Relaxed crystal structures

Y4Ga4O11 (P1), relaxed in r2SCAN:
{"group": "P1", "cell": {"a": 5.224, "b": 5.594, "c": 7.598, "alpha": 90.22, "beta": 88.93, "gamma": 88.6}, "sites": [["Y", "1a", 0, 0, 0], ["Y", "1a", 0.0227, 0.1481, 0.5027], ["Y", "1a", 0.4941, 0.6541, 0.5034], ["Y", "1a", 0.5493, 0.5062, 0.0087], ["Ga", "1a", 0.0174, 0.5774, 0.2562], ["Ga", "1a", 0.0579, 0.5502, 0.752], ["Ga", "1a", 0.5263, 0.0539, 0.763], ["Ga", "1a", 0.5135, 0.0793, 0.2552], ["O", "1a", 0.1291, 0.6103, 0.0129], ["O", "1a", 0.212, 0.8811, 0.3136], ["O", "1a", 0.2123, 0.907, 0.7068], ["O", "1a", 0.3216, 0.3791, 0.3194], ["O", "1a", 0.4054, 0.1169, 0.0061], ["O", "1a", 0.6154, 0.0451, 0.507], ["O", "1a", 0.7201, 0.7583, 0.8069], ["O", "1a", 0.7088, 0.7771, 0.1982], ["O", "1a", 0.804, 0.2654, 0.807], ["O", "1a", 0.8213, 0.2696, 0.1957], ["O", "1a", 0.8948, 0.5418, 0.4938]]}

Sc4Ga4O11 (P1), relaxed in r2SCAN:
{"group": "P1", "cell": {"a": 4.985, "b": 5.368, "c": 7.503, "alpha": 90.36, "beta": 88.55, "gamma": 88.26}, "sites": [["Sc", "1a", 0, 0, 0], ["Sc", "1a", 0.0321, 0.1541, 0.5119], ["Sc", "1a", 0.4877, 0.6611, 0.5101], ["Sc", "1a", 0.5664, 0.5068, 0.0085], ["Ga", "1a", 0.0208, 0.5788, 0.2611], ["Ga", "1a", 0.0677, 0.5533, 0.757], ["Ga", "1a", 0.5282, 0.0622, 0.7667], ["Ga", "1a", 0.5179, 0.0821, 0.2594], ["O", "1a", 0.1713, 0.6363, 0.0171], ["O", "1a", 0.2104, 0.8843, 0.3387], ["O", "1a", 0.2065, 0.9149, 0.7021], ["O", "1a", 0.3258, 0.3815, 0.3473], ["O", "1a", 0.3794, 0.1421, 0.0102], ["O", "1a", 0.6513, 0.0239, 0.5109], ["O", "1a", 0.7226, 0.7545, 0.8233], ["O", "1a", 0.7113, 0.7764, 0.1831], ["O", "1a", 0.8213, 0.2648, 0.8233], ["O", "1a", 0.8313, 0.2703, 0.1797], ["O", "1a", 0.8613, 0.5182, 0.4968]]}

Y4In4O11 (P1), relaxed in r2SCAN:
{"group": "P1", "cell": {"a": 5.449, "b": 5.766, "c": 8.173, "alpha": 90.17, "beta": 90.41, "gamma": 86.84}, "sites": [["Y", "1a", 0, 0, 0], ["Y", "1a", 0.0303, 0.1238, 0.5008], ["Y", "1a", 0.5091, 0.6542, 0.5238], ["Y", "1a", 0.5744, 0.5193, 0.0033], ["In", "1a", 0.0384, 0.5675, 0.2604], ["In", "1a", 0.0639, 0.5418, 0.7566], ["In", "1a", 0.4989, 0.1057, 0.7548], ["In", "1a", 0.5217, 0.0791, 0.2557], ["O", "1a", 0.1794, 0.6372, 0.013], ["O", "1a", 0.2285, 0.8697, 0.3379], ["O", "1a", 0.2108, 0.8809, 0.6885], ["O", "1a", 0.3367, 0.3726, 0.3665], ["O", "1a", 0.3763, 0.1489, 0.0133], ["O", "1a", 0.6588, 0.0067, 0.5061], ["O", "1a", 0.7148, 0.7602, 0.8146], ["O", "1a", 0.7317, 0.7768, 0.1724], ["O", "1a", 0.8266, 0.2669, 0.8315], ["O", "1a", 0.8411, 0.2659, 0.1834], ["O", "1a", 0.8829, 0.5016, 0.5059]]}

Sc4Al4O11 (P1), relaxed in r2SCAN:
{"group": "P1", "cell": {"a": 4.93, "b": 5.225, "c": 7.179, "alpha": 90.04, "beta": 90.05, "gamma": 89.82}, "sites": [["Sc", "1a", 0, 0, 0], ["Sc", "1a", 0.0405, 0.1414, 0.4977], ["Sc", "1a", 0.4952, 0.6409, 0.5039], ["Sc", "1a", 0.5422, 0.5017, -0.0023], ["Al", "1a", 0.0193, 0.5716, 0.2496], ["Al", "1a", 0.0216, 0.5694, 0.7477], ["Al", "1a", 0.5215, 0.0676, 0.7493], ["Al", "1a", 0.5202, 0.0712, 0.2502], ["O", "1a", 0.1401, 0.6133, -0.002], ["O", "1a", 0.2123, 0.8757, 0.308], ["O", "1a", 0.2118, 0.8773, 0.6888], ["O", "1a", 0.3265, 0.375, 0.3162], ["O", "1a", 0.3987, 0.1178, -0.0031], ["O", "1a", 0.6349, 0.0304, 0.5003], ["O", "1a", 0.7099, 0.7627, 0.8072], ["O", "1a", 0.7139, 0.7694, 0.185], ["O", "1a", 0.8295, 0.2643, 0.8081], ["O", "1a", 0.8277, 0.2667, 0.1873], ["O", "1a", 0.8994, 0.5291, 0.4988]]}
